Relaxed structures from a DFT study of the coincidence interface of Al(111) with N-terminated TiN(111)

They can include metastable forms and reference structures, such as a clean host or a free molecule. Learned potentials proposed many of the starting structures, and made any amorphous part.

A slab (Al49N48Ti36), relaxed in r2SCAN with the first 24 atoms held:
133
Lattice="9.8873 2.4465 0 -7.0623 7.3394 0 0 0 28.4954" pbc="T T F"
Ti 1.648 0.408 21.268
Ti -1.177 1.223 21.268
Ti 6.592 1.631 21.268
Ti 3.767 2.446 21.268
Ti 0.942 3.262 21.268
Ti -1.883 4.077 21.268
Ti 5.885 4.485 21.268
Ti -4.708 4.893 21.268
Ti 3.06 5.301 21.268
Ti 0.235 6.116 21.268
Ti -2.59 6.932 21.268
Ti 2.354 8.155 21.268
N 0 0 22.491
N 4.944 1.223 22.491
N 2.119 2.039 22.491
N -0.706 2.854 22.491
N 7.062 3.262 22.491
N -3.531 3.67 22.491
N 4.237 4.077 22.491
N 1.412 4.893 22.491
N -1.412 5.708 22.491
N -4.237 6.524 22.491
N 3.531 6.932 22.491
N 0.706 7.747 22.491
Al 0.253 1.882 6.881
Al 3.079 1.875 6.888
Al 5.896 1.883 6.893
Al -3.988 4.324 6.893
Al -1.163 4.334 6.898
Al 1.66 4.325 6.886
Al 4.492 4.329 6.861
Al 7.314 4.339 6.871
Al -5.397 6.776 6.87
Al -2.573 6.774 6.91
Al 0.255 6.779 6.896
Al 3.067 6.777 6.866
Al 1.658 9.215 6.869
Al 1.663 1.054 9.201
Al -2.583 3.519 9.21
Al 0.24 3.502 9.192
Al 3.088 3.511 9.17
Al 5.916 3.516 9.158
Al 8.723 3.51 9.204
Al -3.988 5.977 9.23
Al 1.648 5.96 9.191
Al 4.488 5.968 9.171
Al -2.556 8.394 9.232
Al 0.253 8.402 9.223
Al 3.067 8.42 9.153
Al -1.177 5.957 9.257
Al 1.701 2.708 11.406
Al 4.569 2.723 11.415
Al 3.087 5.138 11.403
Al 4.44 7.615 11.43
Al 0.247 0.269 11.486
Al -1.212 2.678 11.474
Al 7.361 2.684 11.496
Al 0.22 5.064 11.482
Al 5.883 5.145 11.456
Al -2.65 5.153 11.532
Al 1.693 7.558 11.466
Al -3.98 7.651 11.509
Al -1.098 7.569 11.556
Al -2.591 6.931 13.839
Al 3.76 2.496 13.906
Al 0.91 3.309 13.856
Al 8.688 3.583 13.89
Al -1.943 4.069 13.889
Al 0.232 6.206 13.892
Al 5.203 7.276 13.934
Al -5.467 7.724 13.888
Al -0.431 8.971 13.917
Al 3.125 5.317 13.97
N 4.922 1.232 14.835
N 2.098 2.048 14.828
N -0.717 2.862 14.812
N 1.402 4.919 14.832
N -4.242 6.527 14.835
N -1.417 5.719 14.858
N 0.034 0.086 14.967
N 7.131 3.183 14.951
N -3.489 3.747 14.967
N 4.142 4.04 14.975
N 3.619 6.858 14.951
N 0.617 7.725 14.964
Ti 5.442 2.907 16.202
Ti 7.483 4.86 16.197
Ti 4.768 5.648 16.226
Ti 1.91 6.578 16.208
Ti 3.95 8.531 16.201
Ti 1.233 9.321 16.212
Ti 3.293 0.814 16.281
Ti 0.469 1.648 16.28
Ti 2.569 3.671 16.296
Ti -0.237 4.498 16.283
Ti -3.057 5.319 16.294
Ti -0.964 7.344 16.294
N 1.641 0.406 17.439
N 6.596 1.633 17.434
N 3.768 2.45 17.442
N 8.71 3.665 17.431
N -1.887 4.073 17.441
N 3.065 5.302 17.436
N 0.239 6.124 17.443
N 5.179 7.334 17.435
N 0.925 3.275 17.466
N 5.901 4.47 17.453
N -2.604 6.946 17.47
N 2.367 8.144 17.452
Ti 2.097 2.06 18.688
Ti -0.698 2.869 18.678
Ti 7.062 3.262 18.665
Ti 4.253 4.071 18.675
Ti 1.398 4.886 18.681
Ti -1.432 5.73 18.688
Ti 6.362 6.098 18.674
Ti -4.23 6.537 18.68
Ti 3.532 6.932 18.667
Ti 0.723 7.742 18.674
Ti -2.135 8.555 18.68
Ti 2.829 9.77 18.672
N 3.291 0.819 19.879
N 0.467 1.63 19.876
N 5.419 2.856 19.875
N 2.59 3.673 19.877
N -0.239 4.489 19.879
N 7.532 4.889 19.875
N -3.064 5.3 19.877
N 4.712 5.704 19.873
N 1.888 6.526 19.876
N -0.941 7.344 19.877
N 4 8.558 19.875
N 1.181 9.374 19.873

A slab (Al50N48Ti36), relaxed in r2SCAN with the first 24 atoms held:
134
Lattice="9.8873 2.4465 0 -7.0623 7.3394 0 0 0 28.4954" pbc="T T F"
Ti 1.641 0.436 21.268
Ti -1.184 1.252 21.268
Ti 6.585 1.659 21.268
Ti 3.76 2.475 21.268
Ti 0.935 3.29 21.268
Ti -1.89 4.106 21.268
Ti 5.879 4.514 21.268
Ti -4.715 4.921 21.268
Ti 3.054 5.329 21.268
Ti 0.229 6.145 21.268
Ti -2.596 6.96 21.268
Ti 2.348 8.183 21.268
N -0.006 0.028 22.491
N 4.937 1.252 22.491
N 2.112 2.067 22.491
N -0.713 2.883 22.491
N 7.056 3.29 22.491
N -3.538 3.698 22.491
N 4.231 4.106 22.491
N 1.406 4.921 22.491
N -1.419 5.737 22.491
N -4.244 6.552 22.491
N 3.525 6.96 22.491
N 0.7 7.776 22.491
Al -0.478 1.663 6.84
Al 2.356 1.658 6.823
Al 5.169 1.667 6.823
Al 0.933 4.106 6.843
Al 3.755 4.099 6.823
Al 6.586 4.108 6.843
Al -0.48 6.549 6.84
Al -6.128 6.55 6.828
Al -3.301 6.55 6.843
Al 2.346 6.555 6.828
Al 5.177 6.551 6.84
Al 0.938 8.999 6.828
Al -1.89 4.106 6.861
Al 2.338 3.278 9.126
Al 5.167 3.305 9.126
Al -3.287 8.181 9.126
Al 0.926 0.835 9.156
Al -0.487 3.276 9.202
Al 7.994 3.298 9.162
Al -4.706 5.736 9.162
Al -1.872 5.735 9.202
Al 0.93 5.73 9.162
Al 3.757 5.749 9.156
Al 6.578 5.753 9.202
Al -0.465 8.18 9.156
Al 2.348 8.183 9.151
Al 3.76 2.475 11.377
Al 6.532 2.52 11.396
Al 9.364 2.454 11.429
Al 2.335 4.853 11.396
Al 0.976 7.339 11.429
Al -4.649 7.391 11.396
Al 3.765 7.418 11.429
Al 0.929 2.371 11.452
Al -1.977 2.475 11.49
Al -0.434 4.846 11.49
Al -3.258 4.996 11.49
Al 5.086 4.978 11.452
Al -1.797 7.414 11.452
Al -1.196 1.272 13.832
Al -1.89 4.106 13.828
Al -4.69 4.922 13.832
Al 0.217 6.123 13.832
Al 2.348 8.183 13.814
Al 1.647 0.539 13.881
Al 6.494 1.613 13.881
Al 0.973 3.281 13.906
Al 5.851 4.486 13.906
Al 3.14 5.273 13.881
Al -2.606 6.998 13.906
N -0.016 0.03 14.812
N -0.722 2.891 14.846
N 7.051 3.274 14.816
N -3.526 3.702 14.846
N 1.422 4.925 14.816
N -1.421 5.725 14.846
N -4.255 6.564 14.816
N 3.53 6.967 14.812
N 0.703 7.767 14.812
N 2.02 2.06 14.966
N 4.271 4.189 14.966
N -2.073 8.515 14.966
Ti 3.304 0.91 16.21
Ti 5.344 2.862 16.21
Ti 2.633 3.652 16.21
Ti 0.443 1.66 16.287
Ti 8.229 2.067 16.263
Ti -2.359 2.479 16.282
Ti -0.247 4.513 16.282
Ti -3.064 5.325 16.282
Ti 4.713 5.755 16.287
Ti -5.89 6.148 16.263
Ti 1.879 6.549 16.263
Ti -0.938 7.349 16.287
N 1.643 0.439 17.436
N 6.582 1.659 17.436
N 0.94 3.29 17.44
N 5.876 4.509 17.44
N 3.056 5.326 17.436
N -2.598 6.965 17.44
N 2.348 8.183 17.441
N 3.76 2.475 17.451
N 8.684 3.69 17.456
N -1.89 4.106 17.457
N -4.711 4.943 17.456
N 0.246 6.131 17.456
Ti -0.024 0.029 18.677
Ti 4.935 1.254 18.671
Ti 2.115 2.068 18.671
Ti -0.727 2.873 18.683
Ti 7.057 3.288 18.676
Ti -3.539 3.715 18.683
Ti 4.23 4.103 18.671
Ti 1.407 4.923 18.676
Ti -1.403 5.73 18.683
Ti -4.246 6.552 18.676
Ti 3.534 6.974 18.677
Ti 0.707 7.76 18.677
N 3.29 0.848 19.875
N 0.464 1.658 19.875
N 8.229 2.066 19.876
N -2.365 2.473 19.879
N 5.404 2.881 19.875
N 2.586 3.695 19.875
N -0.238 4.51 19.879
N -3.066 5.334 19.879
N 4.701 5.738 19.875
N -5.891 6.149 19.876
N 1.88 6.549 19.876
N -0.947 7.368 19.875

A slab (Al51N48Ti36), relaxed in r2SCAN with the first 24 atoms held:
135
Lattice="9.8873 2.4465 0 -7.0623 7.3394 0 0 0 28.4954" pbc="T T F"
Ti 1.641 0.435 21.268
Ti -1.184 1.251 21.268
Ti 6.585 1.659 21.268
Ti 3.76 2.474 21.268
Ti 0.935 3.29 21.268
Ti -1.89 4.105 21.268
Ti 5.879 4.513 21.268
Ti -4.715 4.921 21.268
Ti 3.054 5.328 21.268
Ti 0.229 6.144 21.268
Ti -2.596 6.959 21.268
Ti 2.347 8.183 21.268
N -0.007 0.028 22.491
N 4.937 1.251 22.491
N 2.112 2.066 22.491
N -0.713 2.882 22.491
N 7.056 3.29 22.491
N -3.538 3.697 22.491
N 4.231 4.105 22.491
N 1.406 4.921 22.491
N -1.419 5.736 22.491
N -4.244 6.552 22.491
N 3.524 6.959 22.491
N 0.7 7.775 22.491
Al 0.046 1.821 6.773
Al 2.871 1.816 6.773
Al 5.692 1.82 6.781
Al -1.367 4.271 6.796
Al 1.46 4.265 6.773
Al 4.283 4.267 6.766
Al 7.109 4.269 6.772
Al -5.601 6.709 6.779
Al -2.778 6.71 6.806
Al 0.041 6.711 6.792
Al 2.866 6.713 6.77
Al 5.694 6.711 6.78
Al 1.454 9.157 6.773
Al 1.458 0.999 9.107
Al 0.024 3.44 9.122
Al 2.871 3.436 9.071
Al 8.524 3.449 9.107
Al -2.789 3.466 9.123
Al 5.715 3.45 9.086
Al -4.188 5.918 9.145
Al 1.439 5.884 9.102
Al 4.276 5.916 9.077
Al -2.757 8.337 9.132
Al 0.055 8.33 9.128
Al 2.864 8.355 9.106
Al -1.372 5.89 9.181
Al 4.375 2.672 11.343
Al 2.854 5.03 11.305
Al 5.624 5.147 11.344
Al 0.05 0.213 11.408
Al -1.462 2.622 11.414
Al 1.473 2.607 11.352
Al 7.16 2.621 11.383
Al 1.477 7.437 11.397
Al -4.124 7.616 11.436
Al 4.23 7.596 11.379
Al 0.007 4.961 11.451
Al -2.853 5.134 11.483
Al -1.279 7.509 11.478
Al 1.646 0.44 13.819
Al -1.195 1.248 13.806
Al 6.554 1.622 13.827
Al 0.914 3.339 13.839
Al -1.875 4.119 13.819
Al -4.66 4.909 13.836
Al 0.216 6.175 13.826
Al -2.606 6.94 13.816
Al 2.373 8.182 13.82
Al 3.734 2.457 13.863
Al 5.879 4.491 13.86
Al 3.065 5.34 13.877
N -0.007 0.027 14.806
N 4.92 1.245 14.832
N 2.099 2.073 14.817
N -0.708 2.885 14.817
N 7.051 3.28 14.809
N -3.524 3.684 14.831
N 4.227 4.099 14.828
N 1.409 4.94 14.828
N -1.417 5.741 14.839
N -4.246 6.543 14.829
N 3.54 6.959 14.817
N 0.7 7.784 14.823
Ti 3.288 0.835 16.274
Ti 0.466 1.66 16.263
Ti 8.228 2.067 16.262
Ti -2.355 2.478 16.269
Ti 5.404 2.88 16.276
Ti 2.582 3.698 16.279
Ti -0.241 4.521 16.275
Ti -3.061 5.327 16.277
Ti 4.705 5.735 16.279
Ti -5.889 6.138 16.267
Ti 1.873 6.555 16.273
Ti -0.956 7.366 16.276
N 1.639 0.434 17.442
N -1.182 1.25 17.44
N 6.585 1.659 17.444
N 3.758 2.472 17.447
N 0.933 3.289 17.445
N -1.888 4.104 17.448
N 5.882 4.511 17.445
N -4.714 4.921 17.447
N 3.053 5.33 17.447
N 0.228 6.147 17.448
N 2.347 8.185 17.441
N -2.598 6.958 17.45
Ti -0.007 0.028 18.672
Ti 4.936 1.252 18.677
Ti 2.111 2.066 18.676
Ti -0.712 2.881 18.675
Ti 7.057 3.29 18.675
Ti -3.537 3.696 18.677
Ti 4.231 4.105 18.678
Ti 1.407 4.921 18.677
Ti -1.419 5.736 18.678
Ti -4.246 6.551 18.676
Ti 3.524 6.96 18.677
Ti 0.7 7.777 18.675
N 3.288 0.843 19.877
N 0.464 1.658 19.876
N 8.233 2.067 19.875
N -2.36 2.474 19.876
N 5.408 2.882 19.876
N 2.583 3.697 19.877
N -0.242 4.513 19.877
N -3.067 5.328 19.877
N 4.701 5.736 19.877
N -5.893 6.144 19.876
N 1.877 6.552 19.876
N -0.948 7.368 19.877

A slab (Al51N48Ti36), relaxed in r2SCAN with the first 24 atoms held:
135
Lattice="9.8873 2.4465 0 -7.0623 7.3394 0 0 0 28.4954" pbc="T T F"
Ti 1.646 0.434 21.268
Ti -1.179 1.249 21.268
Ti 6.59 1.657 21.268
Ti 3.765 2.472 21.268
Ti 0.94 3.288 21.268
Ti -1.885 4.103 21.268
Ti 5.883 4.511 21.268
Ti -4.71 4.919 21.268
Ti 3.058 5.327 21.268
Ti 0.233 6.142 21.268
Ti -2.591 6.958 21.268
Ti 2.352 8.181 21.268
N -0.002 0.026 22.491
N 4.942 1.249 22.491
N 2.117 2.065 22.491
N -0.708 2.88 22.491
N 7.06 3.288 22.491
N -3.533 3.696 22.491
N 4.235 4.103 22.491
N 1.411 4.919 22.491
N -1.414 5.734 22.491
N -4.239 6.55 22.491
N 3.529 6.958 22.491
N 0.704 7.773 22.491
Al -0.002 1.661 6.778
Al 2.825 1.653 6.774
Al 5.647 1.659 6.781
Al -1.414 4.107 6.803
Al 1.413 4.103 6.781
Al 4.235 4.103 6.768
Al 7.063 4.107 6.774
Al -5.649 6.548 6.778
Al -2.824 6.547 6.803
Al -0.006 6.548 6.803
Al 5.647 6.548 6.781
Al 2.819 6.55 6.774
Al 1.407 8.995 6.778
Al 1.407 0.834 9.11
Al -2.833 3.308 9.123
Al -0.022 3.281 9.137
Al 2.816 3.272 9.081
Al 5.666 3.289 9.081
Al 8.481 3.288 9.11
Al 1.396 5.719 9.123
Al 4.225 5.749 9.081
Al -4.235 5.755 9.137
Al -2.806 8.176 9.123
Al 0.014 8.167 9.137
Al 2.818 8.188 9.11
Al -1.414 5.734 9.189
Al 4.318 2.5 11.334
Al 2.806 4.834 11.334
Al 5.583 4.976 11.334
Al -0.002 0.026 11.416
Al 1.391 2.421 11.375
Al -1.518 2.483 11.422
Al 7.114 2.481 11.375
Al 1.453 7.271 11.422
Al -4.178 7.449 11.422
Al 4.201 7.408 11.375
Al -0.039 4.821 11.48
Al -2.893 4.999 11.48
Al -1.312 7.382 11.48
Al 1.644 0.447 13.818
Al -1.19 1.241 13.818
Al 0.921 3.341 13.839
Al -1.86 4.107 13.824
Al -4.655 4.908 13.839
Al 0.217 6.162 13.824
Al -2.601 6.934 13.824
Al 2.365 8.175 13.818
Al -0.51 8.954 13.839
Al 3.744 2.472 13.873
Al 5.894 4.493 13.873
Al 3.069 5.344 13.873
N -0.002 0.026 14.81
N 4.923 1.243 14.835
N 2.109 2.075 14.818
N -0.7 2.881 14.827
N 7.056 3.276 14.818
N -3.518 3.682 14.835
N 4.235 4.103 14.833
N 1.415 4.938 14.835
N -1.414 5.734 14.845
N -4.242 6.543 14.827
N 3.542 6.96 14.818
N 0.7 7.779 14.827
Ti 3.293 0.834 16.275
Ti 0.472 1.661 16.266
Ti 8.232 2.065 16.266
Ti -2.349 2.475 16.275
Ti 5.41 2.878 16.282
Ti 2.587 3.699 16.282
Ti -0.236 4.518 16.28
Ti -3.056 5.322 16.28
Ti 4.709 5.733 16.282
Ti -5.885 6.138 16.266
Ti 1.876 6.554 16.275
Ti -0.951 7.363 16.28
N 1.643 0.432 17.443
N -1.177 1.248 17.443
N 6.59 1.656 17.448
N 3.762 2.47 17.449
N 0.939 3.288 17.448
N 5.886 4.51 17.449
N -4.71 4.92 17.448
N 3.058 5.33 17.449
N 2.352 8.184 17.443
N -1.883 4.102 17.451
N 0.233 6.145 17.451
N -2.594 6.956 17.451
Ti -0.002 0.026 18.674
Ti 4.941 1.25 18.679
Ti 2.116 2.064 18.678
Ti -0.707 2.879 18.678
Ti 7.061 3.288 18.678
Ti -3.533 3.694 18.679
Ti 4.235 4.103 18.68
Ti 1.412 4.919 18.679
Ti -1.414 5.734 18.681
Ti -4.241 6.549 18.678
Ti 3.529 6.958 18.678
Ti 0.705 7.775 18.678
N 3.293 0.841 19.877
N 0.469 1.656 19.876
N 8.238 2.065 19.876
N -2.355 2.472 19.877
N 5.413 2.88 19.878
N 2.588 3.695 19.878
N -0.237 4.511 19.878
N -3.063 5.326 19.878
N 4.706 5.734 19.878
N -5.888 6.142 19.876
N 1.882 6.551 19.877
N -0.944 7.366 19.878

A periodic cell (Al77N48Ti36), relaxed in r2SCAN with the first 37 atoms held:
161
Lattice="9.8873 2.4465 0 -7.0623 7.3394 0 0 0 21.6104" pbc="T T T"
Al 0.417 1.694 0.559
Al 8.34 2.145 0.554
Al -2.353 2.449 0.637
Al 5.495 2.874 0.559
Al -0.375 4.522 0.554
Al -3.085 5.225 0.559
Al 4.749 5.572 0.554
Al 2.92 2.392 1.159
Al 2.065 4.972 1.201
Al -4.941 7.044 1.159
Al 0.448 7.147 1.201
Al 3.14 7.46 1.201
Al -2.215 7.697 1.159
Ti -1.166 1.237 19.753
Ti 0.949 3.285 19.815
Ti -1.897 4.083 19.753
Ti 5.89 4.474 19.753
Ti 5.159 7.338 19.815
Ti -0.456 8.957 19.815
Ti 3.726 2.45 19.876
Ti 3.013 5.272 19.876
Ti 0.233 6.176 19.876
Ti -2.567 6.969 19.876
Ti -5.394 7.713 19.876
Ti 2.406 8.132 19.876
N -0.013 0.093 21.118
N 4.997 1.279 21.106
N 2.047 2.061 21.106
N 4.323 4.047 21.118
N 1.311 4.879 21.083
N -1.483 5.654 21.118
N -4.217 6.454 21.106
N 3.597 6.854 21.083
N 0.744 7.846 21.083
N -0.745 2.883 21.188
N 7.105 3.286 21.188
N 6.354 6.071 21.188
Al -0.98 1.567 2.98
Al -2.276 4.079 2.98
Al 6.083 4.148 2.98
Al 0.479 4.028 3.152
Al 4.75 6.559 3.152
Al 0.423 8.993 3.152
Al 1.798 1.547 3.332
Al 4.676 1.751 3.332
Al 3.304 4.085 3.323
Al -3.648 6.496 3.332
Al -0.94 6.517 3.323
Al 3.288 8.977 3.323
Al 1.884 6.526 3.427
Al -0.959 3.256 5.426
Al 7.536 3.284 5.426
Al 6.138 5.699 5.426
Al 1.867 3.269 5.543
Al -5.173 5.694 5.543
Al -0.929 8.171 5.543
Al 0.446 0.831 5.569
Al 3.296 0.818 5.575
Al 4.733 3.28 5.569
Al -2.352 5.683 5.569
Al 0.459 5.687 5.584
Al 3.323 5.712 5.584
Al 1.87 8.18 5.584
Al -2.353 2.449 7.766
Al 6.14 2.437 7.834
Al 0.473 2.472 7.834
Al -3.786 4.885 7.834
Al 3.295 2.45 7.862
Al 8.951 2.455 7.854
Al -0.948 4.897 7.854
Al 1.881 4.902 7.894
Al 4.711 4.889 7.854
Al -5.179 7.34 7.862
Al -2.352 7.342 7.862
Al 0.479 7.342 7.894
Al 3.293 7.336 7.894
Al 1.863 1.644 10.129
Al 4.728 1.646 10.129
Al -0.912 1.692 10.054
Al 6.158 4.026 10.054
Al -2.418 4.076 10.054
Al -3.764 6.504 10.129
Al 3.218 4.008 10.173
Al 0.359 4.168 10.158
Al 4.689 6.385 10.158
Al 1.884 6.526 10.229
Al -0.964 6.631 10.173
Al 3.398 8.94 10.173
Al 0.604 9.026 10.158
Al 3.744 2.478 12.507
Al 0.961 3.25 12.53
Al -4.705 4.919 12.53
Al 3.056 5.343 12.515
Al 0.274 6.103 12.515
Al -2.552 6.939 12.507
Al -5.428 7.715 12.507
Al 2.323 8.133 12.515
Al -0.492 8.964 12.53
Al 8.686 3.634 12.564
Al -1.837 4.078 12.564
Al 5.865 4.528 12.564
N 4.938 1.227 13.521
N 2.122 2.035 13.521
N -0.698 2.841 13.523
N 7.046 3.266 13.523
N -3.52 3.686 13.523
N 4.239 4.095 13.527
N 1.425 4.89 13.545
N -1.399 5.703 13.527
N -4.232 6.532 13.521
N 3.531 6.948 13.545
N 0.696 7.742 13.545
N 2.812 9.782 13.527
Ti 3.296 0.818 14.951
Ti 0.482 1.634 14.958
Ti -2.353 2.449 14.966
Ti 5.41 2.848 14.958
Ti 2.597 3.68 14.957
Ti -0.221 4.495 14.967
Ti -3.065 5.312 14.958
Ti 4.696 5.719 14.967
Ti 1.884 6.526 14.971
Ti -0.937 7.332 14.957
Ti 3.992 8.567 14.957
Ti 1.177 9.365 14.967
N -1.168 1.218 16.13
N 6.59 1.63 16.14
N 3.762 2.444 16.139
N 0.946 3.264 16.14
N -1.88 4.091 16.13
N 5.875 4.484 16.13
N -4.709 4.899 16.14
N 3.056 5.303 16.15
N 0.239 6.123 16.15
N -2.591 6.941 16.139
N -5.407 7.748 16.139
N 2.357 8.153 16.15
Ti 4.944 1.231 17.385
Ti 2.116 2.039 17.385
Ti -0.715 2.854 17.353
Ti 7.066 3.274 17.353
Ti -3.524 3.665 17.353
Ti 4.23 4.075 17.375
Ti 1.406 4.893 17.386
Ti -1.412 5.72 17.375
Ti -4.232 6.524 17.385
Ti 3.537 6.929 17.386
Ti -7.053 7.338 17.375
Ti 0.708 7.757 17.386
N 3.296 0.818 18.639
N 0.484 1.628 18.613
N -2.353 2.449 18.581
N 5.404 2.849 18.613
N 2.584 3.666 18.622
N -0.241 4.507 18.616
N -3.061 5.317 18.613
N 4.695 5.696 18.616
N -5.876 6.116 18.622
N 1.884 6.526 18.644
N -0.943 7.351 18.622
N 1.198 9.376 18.616

A periodic cell (Al76N48Ti36), relaxed in r2SCAN with the first 37 atoms held:
160
Lattice="9.8873 2.4465 0 -7.0623 7.3394 0 0 0 21.6104" pbc="T T T"
Al 0.417 1.694 0.559
Al 8.34 2.145 0.554
Al -2.353 2.449 0.637
Al 5.495 2.874 0.559
Al -0.375 4.522 0.554
Al -3.085 5.225 0.559
Al 4.749 5.572 0.554
Al 2.92 2.392 1.159
Al 2.065 4.972 1.201
Al -4.941 7.044 1.159
Al 0.447 7.147 1.201
Al 3.14 7.46 1.201
Al -2.215 7.696 1.159
Ti -1.166 1.237 19.753
Ti 0.949 3.284 19.815
Ti -1.897 4.083 19.753
Ti 5.89 4.473 19.753
Ti 5.159 7.337 19.815
Ti -0.456 8.957 19.815
Ti 3.726 2.45 19.876
Ti 3.013 5.271 19.876
Ti 0.233 6.176 19.876
Ti -2.567 6.969 19.876
Ti -5.394 7.713 19.876
Ti 2.406 8.132 19.876
N -0.013 0.092 21.118
N 4.997 1.278 21.106
N 2.047 2.06 21.106
N 4.323 4.047 21.118
N 1.311 4.879 21.083
N -1.483 5.654 21.118
N -4.217 6.454 21.106
N 3.597 6.854 21.083
N 0.744 7.846 21.083
N -0.745 2.883 21.188
N 7.105 3.286 21.188
N 6.354 6.071 21.188
Al -0.975 1.554 2.979
Al -2.269 4.069 2.979
Al 6.088 4.138 2.989
Al 0.482 4.019 3.158
Al 4.759 6.552 3.153
Al 0.432 8.984 3.157
Al 1.804 1.538 3.336
Al 4.684 1.739 3.34
Al 3.31 4.075 3.326
Al -3.641 6.484 3.334
Al -0.934 6.506 3.328
Al 3.299 8.967 3.333
Al 1.89 6.519 3.433
Al -0.946 3.239 5.435
Al 7.55 3.267 5.44
Al 6.152 5.686 5.44
Al 0.464 0.811 5.586
Al 1.881 3.251 5.557
Al 4.748 3.264 5.579
Al -5.154 5.68 5.559
Al -2.339 5.665 5.577
Al 0.465 5.672 5.596
Al 3.338 5.698 5.594
Al -3.756 8.141 5.584
Al -0.914 8.154 5.553
Al 1.883 8.164 5.602
Al -2.336 2.427 7.778
Al 0.494 2.447 7.846
Al 6.16 2.41 7.849
Al -2.335 7.318 7.847
Al 3.318 2.425 7.879
Al 8.966 2.427 7.874
Al -3.766 4.869 7.859
Al -0.936 4.868 7.859
Al 1.901 4.881 7.903
Al 4.73 4.871 7.867
Al -5.151 7.317 7.89
Al 0.491 7.318 7.912
Al 3.309 7.316 7.91
Al -0.884 1.65 10.064
Al 6.177 4.016 10.061
Al -2.386 4.054 10.078
Al 1.908 1.607 10.156
Al 4.762 1.614 10.163
Al 3.253 3.989 10.179
Al 0.402 4.117 10.153
Al 4.714 6.381 10.182
Al -3.715 6.491 10.191
Al 1.897 6.503 10.238
Al -0.951 6.566 10.165
Al 3.416 8.922 10.19
Al 0.593 8.988 10.182
Al 0.962 3.245 12.547
Al 3.054 5.342 12.528
Al 2.313 8.132 12.527
Al 3.791 2.426 12.558
Al 8.683 3.641 12.579
Al -1.831 4.154 12.598
Al 5.864 4.542 12.57
Al -4.696 4.967 12.567
Al 0.224 6.093 12.561
Al -5.392 7.679 12.551
Al -0.561 8.946 12.568
N 2.126 2.029 13.517
N 9.858 2.442 13.535
N -0.697 2.839 13.526
N 7.046 3.281 13.527
N -3.519 3.701 13.52
N 4.238 4.109 13.532
N 0.684 7.745 13.538
N 1.435 4.882 13.551
N -4.34 6.508 13.644
N 3.513 6.943 13.554
N 4.959 1.33 13.659
N -1.321 5.642 13.651
Ti -3.044 5.375 14.885
Ti -1 7.322 14.886
Ti -3.726 8.115 14.884
Ti 0.481 1.627 14.964
Ti -2.349 2.463 14.966
Ti 5.416 2.874 14.98
Ti 2.606 3.679 14.964
Ti -0.212 4.481 14.987
Ti 4.694 5.733 14.973
Ti 1.874 6.524 14.978
Ti 3.972 8.563 14.975
Ti 1.163 9.368 14.97
N -1.171 1.221 16.13
N 6.583 1.628 16.135
N 3.762 2.44 16.134
N 0.96 3.249 16.15
N -1.884 4.099 16.126
N 5.881 4.509 16.14
N -4.703 4.906 16.133
N 0.229 6.129 16.141
N -2.592 6.944 16.139
N -5.403 7.748 16.133
N 3.055 5.305 16.152
N 2.336 8.15 16.159
Ti 4.943 1.234 17.376
Ti 2.117 2.037 17.387
Ti -0.706 2.846 17.363
Ti 7.069 3.289 17.36
Ti -3.522 3.672 17.352
Ti 4.232 4.089 17.385
Ti 1.414 4.884 17.391
Ti -1.413 5.722 17.365
Ti -4.235 6.525 17.375
Ti 3.522 6.927 17.393
Ti 0.705 7.757 17.387
Ti 2.821 9.781 17.381
N 3.298 0.817 18.641
N 0.487 1.623 18.617
N -2.352 2.456 18.585
N 5.404 2.85 18.612
N 2.587 3.663 18.627
N -0.242 4.508 18.615
N -3.06 5.321 18.615
N 4.696 5.703 18.619
N -5.876 6.116 18.621
N 1.877 6.525 18.648
N -0.946 7.351 18.624
N 1.191 9.376 18.62
